Relaxed surfaces of Pd4GaAl4 (P-4c2)

Miller indices refer to the conventional cell with roughly a = 5.7 Å, c = 18.4 Å. A slab's termination, or an adsorbate's site, needn't be the most stable one. Unless it was free, the lattice is the bulk crystal's, which may come from another functional.

A (001) slab (32 Al, 8 Ga and 32 Pd atoms), relaxed in RPBE with the first 50 atoms held:
72
Lattice="5.7041 0 0 0 11.4081 0 0 0 33.5746" pbc="T T F"
Al 1.983 1.156 10.878
Al 3.721 4.548 10.878
Al 1.983 6.86 10.878
Al 3.721 10.252 10.878
Pd 0 2.852 10.957
Pd 0 8.556 10.957
Pd 0 0 11.964
Pd 0 5.704 11.964
Pd 2.852 0 12.971
Al 4.548 1.983 13.049
Al 1.156 3.721 13.049
Pd 2.852 5.704 12.971
Al 4.548 7.687 13.049
Al 1.156 9.425 13.049
Al 1.215 0.749 14.644
Pd 2.852 2.852 14.621
Al 4.489 4.955 14.644
Al 1.215 6.453 14.644
Pd 2.852 8.556 14.621
Al 4.489 10.659 14.644
Pd 0 2.852 15.307
Pd 0 8.556 15.307
Pd 0 0 16.787
Ga 3.884 1.82 16.787
Ga 1.82 3.884 16.787
Pd 0 5.704 16.787
Ga 3.884 7.524 16.787
Ga 1.82 9.588 16.787
Pd 2.852 0 18.268
Pd 2.852 5.704 18.268
Al 0.749 1.215 18.931
Al 4.955 4.489 18.931
Al 0.749 6.919 18.931
Al 4.955 10.193 18.931
Pd 2.852 2.852 18.954
Pd 2.852 8.556 18.954
Al 3.721 1.156 20.526
Al 1.983 4.548 20.526
Al 3.721 6.86 20.526
Al 1.983 10.252 20.526
Pd 0 2.852 20.604
Pd 0 8.556 20.604
Pd 0 0 21.611
Pd 0 5.704 21.611
Pd 2.852 0 22.618
Pd 2.852 5.704 22.618
Al 1.156 1.983 22.696
Al 4.548 3.721 22.696
Al 1.156 7.687 22.696
Al 4.548 9.425 22.696
Pd 0 5.704 7.432
Ga 4.404 3.598 7.66
Ga 1.3 7.81 7.66
Pd 2.852 5.704 8.568
Pd 2.852 0 8.744
Al 4.953 1.167 9.349
Pd 2.709 2.853 9.288
Pd 2.995 8.555 9.288
Al 0.751 10.241 9.349
Al 0.857 4.577 9.475
Al 4.847 6.831 9.475
Al 4.465 1.177 24.226
Al 1.239 10.231 24.226
Pd 2.934 3.468 24.534
Pd 2.77 7.941 24.534
Al 1.36 5.646 24.693
Al 4.344 5.763 24.693
Pd 0.127 3.335 24.79
Pd 5.577 8.073 24.79
Ga 2.002 1.386 25.568
Ga 3.702 10.023 25.568
Pd 0 0 26.03

A (001) slab with CO added as an adsorbate (32 Al, 1 C, 8 Ga, 1 O and 32 Pd atoms), relaxed in RPBE with the first 61 atoms held:
74
Lattice="5.7041 0 0 0 11.4081 0 0 0 33.5746" pbc="T T F"
Pd 0 0 6.294
Ga 2.002 1.386 6.756
Ga 3.702 10.023 6.756
Pd 0.127 3.335 7.535
Pd 5.577 8.073 7.535
Al 1.36 5.646 7.631
Al 4.344 5.763 7.631
Pd 2.934 3.468 7.79
Pd 2.77 7.941 7.79
Al 4.465 1.177 8.099
Al 1.239 10.231 8.099
Al 1.156 1.983 9.628
Al 4.548 3.721 9.628
Al 1.156 7.687 9.628
Al 4.548 9.425 9.628
Pd 2.852 0 9.707
Pd 2.852 5.704 9.707
Pd 0 0 10.714
Pd 0 5.704 10.714
Pd 0 2.852 11.721
Pd 0 8.556 11.721
Al 3.721 1.156 11.799
Al 1.983 4.548 11.799
Al 3.721 6.86 11.799
Al 1.983 10.252 11.799
Al 0.749 1.215 13.394
Pd 2.852 2.852 13.371
Al 4.955 4.489 13.394
Al 0.749 6.919 13.394
Pd 2.852 8.556 13.371
Al 4.955 10.193 13.394
Pd 2.852 0 14.057
Pd 2.852 5.704 14.057
Pd 0 0 15.537
Ga 3.884 1.82 15.537
Ga 1.82 3.884 15.537
Pd 0 5.704 15.537
Ga 3.884 7.524 15.537
Ga 1.82 9.588 15.537
Pd 0 2.852 17.018
Pd 0 8.556 17.018
Al 1.215 0.749 17.681
Pd 2.852 2.852 17.704
Al 4.489 4.955 17.681
Al 1.215 6.453 17.681
Pd 2.852 8.556 17.704
Al 4.489 10.659 17.681
Al 4.548 1.983 19.276
Al 1.156 3.721 19.276
Al 4.548 7.687 19.276
Al 1.156 9.425 19.276
Pd 2.852 0 19.354
Pd 2.852 5.704 19.354
Pd 0 0 20.361
Pd 0 5.704 20.361
Al 1.983 1.156 21.446
Pd 0 2.852 21.368
Al 3.721 4.548 21.446
Al 1.983 6.86 21.446
Pd 0 8.556 21.368
Al 3.721 10.252 21.446
Al 0.835 4.61 22.866
Al 4.857 6.796 22.854
Al 4.951 1.169 22.971
Pd 2.66 2.86 23.039
Pd 3.034 8.547 23.038
Al 0.746 10.25 22.973
Pd 2.854 0.001 23.58
Pd 2.847 5.705 23.755
Ga 4.449 3.62 24.536
Ga 1.227 7.794 24.519
Pd 5.691 5.708 25.098
C 5.703 5.685 27.086
O 0.016 5.659 28.239

A (001) slab with CO added as an adsorbate (32 Al, 1 C, 8 Ga, 1 O and 32 Pd atoms), relaxed in RPBE with the first 61 atoms held:
74
Lattice="5.7041 0 0 0 11.4081 0 0 0 33.5746" pbc="T T F"
Pd 0 5.704 6.182
Ga 4.404 3.598 6.41
Ga 1.3 7.81 6.41
Pd 2.852 5.704 7.318
Pd 2.852 0 7.494
Pd 2.709 2.853 8.038
Pd 2.995 8.555 8.038
Al 4.953 1.167 8.099
Al 0.751 10.241 8.099
Al 0.857 4.577 8.225
Al 4.847 6.831 8.225
Al 1.983 1.156 9.628
Al 3.721 4.548 9.628
Al 1.983 6.86 9.628
Al 3.721 10.252 9.628
Pd 0 2.852 9.707
Pd 0 8.556 9.707
Pd 0 0 10.714
Pd 0 5.704 10.714
Pd 2.852 0 11.721
Pd 2.852 5.704 11.721
Al 4.548 1.983 11.799
Al 1.156 3.721 11.799
Al 4.548 7.687 11.799
Al 1.156 9.425 11.799
Al 1.215 0.749 13.394
Pd 2.852 2.852 13.371
Al 4.489 4.955 13.394
Al 1.215 6.453 13.394
Pd 2.852 8.556 13.371
Al 4.489 10.659 13.394
Pd 0 2.852 14.057
Pd 0 8.556 14.057
Pd 0 0 15.537
Ga 3.884 1.82 15.537
Ga 1.82 3.884 15.537
Pd 0 5.704 15.537
Ga 3.884 7.524 15.537
Ga 1.82 9.588 15.537
Pd 2.852 0 17.018
Pd 2.852 5.704 17.018
Al 0.749 1.215 17.681
Pd 2.852 2.852 17.704
Al 4.955 4.489 17.681
Al 0.749 6.919 17.681
Pd 2.852 8.556 17.704
Al 4.955 10.193 17.681
Al 3.721 1.156 19.276
Al 1.983 4.548 19.276
Al 3.721 6.86 19.276
Al 1.983 10.252 19.276
Pd 0 2.852 19.354
Pd 0 8.556 19.354
Pd 0 0 20.361
Pd 0 5.704 20.361
Pd 2.852 0 21.368
Al 1.156 1.983 21.446
Al 4.548 3.721 21.446
Pd 2.852 5.704 21.368
Al 1.156 7.687 21.446
Al 4.548 9.425 21.446
Al 4.505 1.144 23.029
Al 1.18 10.288 23.024
Pd 2.924 3.444 23.275
Pd 2.773 7.959 23.281
Pd 0.118 3.349 23.534
Al 1.366 5.654 23.456
Al 4.339 5.76 23.454
Pd 5.582 8.077 23.534
Ga 3.76 10.062 24.234
Ga 1.929 1.359 24.26
Pd 5.691 0.013 25.068
C 5.547 0.165 27.054
O 5.443 0.282 28.195

A (001) slab (32 Al, 8 Ga and 32 Pd atoms), relaxed in RPBE with the first 61 atoms held:
72
Lattice="5.7041 0 0 0 11.4081 0 0 0 33.5746" pbc="T T F"
Pd 0 0 6.294
Ga 2.002 1.386 6.756
Ga 3.702 10.023 6.756
Pd 0.127 3.335 7.535
Pd 5.577 8.073 7.535
Al 1.36 5.646 7.631
Al 4.344 5.763 7.631
Pd 2.934 3.468 7.79
Pd 2.77 7.941 7.79
Al 4.465 1.177 8.099
Al 1.239 10.231 8.099
Al 1.156 1.983 9.628
Al 4.548 3.721 9.628
Al 1.156 7.687 9.628
Al 4.548 9.425 9.628
Pd 2.852 0 9.707
Pd 2.852 5.704 9.707
Pd 0 0 10.714
Pd 0 5.704 10.714
Pd 0 2.852 11.721
Pd 0 8.556 11.721
Al 3.721 1.156 11.799
Al 1.983 4.548 11.799
Al 3.721 6.86 11.799
Al 1.983 10.252 11.799
Al 0.749 1.215 13.394
Pd 2.852 2.852 13.371
Al 4.955 4.489 13.394
Al 0.749 6.919 13.394
Pd 2.852 8.556 13.371
Al 4.955 10.193 13.394
Pd 2.852 0 14.057
Pd 2.852 5.704 14.057
Pd 0 0 15.537
Ga 3.884 1.82 15.537
Ga 1.82 3.884 15.537
Pd 0 5.704 15.537
Ga 3.884 7.524 15.537
Ga 1.82 9.588 15.537
Pd 0 2.852 17.018
Pd 0 8.556 17.018
Al 1.215 0.749 17.681
Pd 2.852 2.852 17.704
Al 4.489 4.955 17.681
Al 1.215 6.453 17.681
Pd 2.852 8.556 17.704
Al 4.489 10.659 17.681
Al 4.548 1.983 19.276
Al 1.156 3.721 19.276
Al 4.548 7.687 19.276
Al 1.156 9.425 19.276
Pd 2.852 0 19.354
Pd 2.852 5.704 19.354
Pd 0 0 20.361
Pd 0 5.704 20.361
Al 1.983 1.156 21.446
Pd 0 2.852 21.368
Al 3.721 4.548 21.446
Al 1.983 6.86 21.446
Pd 0 8.556 21.368
Al 3.721 10.252 21.446
Al 0.865 4.581 22.832
Al 4.839 6.822 22.828
Al 4.958 1.164 22.977
Pd 2.715 2.854 23.029
Pd 2.994 8.552 23.027
Al 0.742 10.249 22.975
Pd 2.851 -0.001 23.582
Pd 2.85 5.706 23.761
Ga 4.414 3.597 24.647
Ga 1.282 7.824 24.639
Pd 0.003 5.706 24.876
